Relaxed point defects in NbZr2N3 (I4/mmm)

Each is one defect in a periodic cell, named by the atoms that it adds and removes. Nearby atoms may have rearranged, and its site needn't be the most stable one. Unless it was free, the lattice is the bulk crystal's, which may come from another functional.

One N vacancy (N26Nb9Zr18), relaxed in r2SCAN:
53
Lattice="9.5984 0 0 0 9.5984 0 -4.7992 -4.7992 6.8219" pbc="T T T"
Nb 0 0 0
Nb 3.118 0 0
Nb 6.48 0 0
N 4.799 1.544 0
N 1.659 1.659 0
N 7.939 1.659 0
Nb 0 3.118 0
Nb 3.306 3.306 0
Nb 6.293 3.306 0
N 1.544 4.799 0
N 8.055 4.799 0
Nb 3.306 6.293 0
Nb 6.293 6.293 0
Nb 0 6.48 0
N 1.659 7.939 0
N 7.939 7.939 0
N 4.799 8.055 0
Zr 1.581 1.581 2.202
Zr 4.799 1.614 2.182
Zr 8.018 1.581 2.202
Zr 1.614 4.799 2.182
Zr 4.799 4.799 2.191
Zr 7.984 4.799 2.182
Zr 1.581 8.018 2.202
Zr 4.799 7.984 2.182
Zr 8.018 8.018 2.202
N 0 0 2.323
N 3.205 0 2.302
N 6.393 0 2.302
N 0 3.205 2.302
N 3.185 3.185 2.294
N 6.414 3.185 2.294
N 0 6.393 2.302
N 3.185 6.414 2.294
N 6.414 6.414 2.294
N -1.615 -1.615 4.528
N 1.615 -1.615 4.528
N 4.799 -1.594 4.52
N -1.615 1.615 4.528
N 1.615 1.615 4.528
N 4.799 1.594 4.52
N -1.594 4.799 4.52
N 1.594 4.799 4.52
N 4.799 4.799 4.499
Zr -3.218 -3.218 4.62
Zr 0 -3.185 4.64
Zr 3.218 -3.218 4.62
Zr -3.185 0 4.64
Zr 0 0 4.631
Zr 3.185 0 4.64
Zr -3.218 3.218 4.62
Zr 0 3.185 4.64
Zr 3.218 3.218 4.62
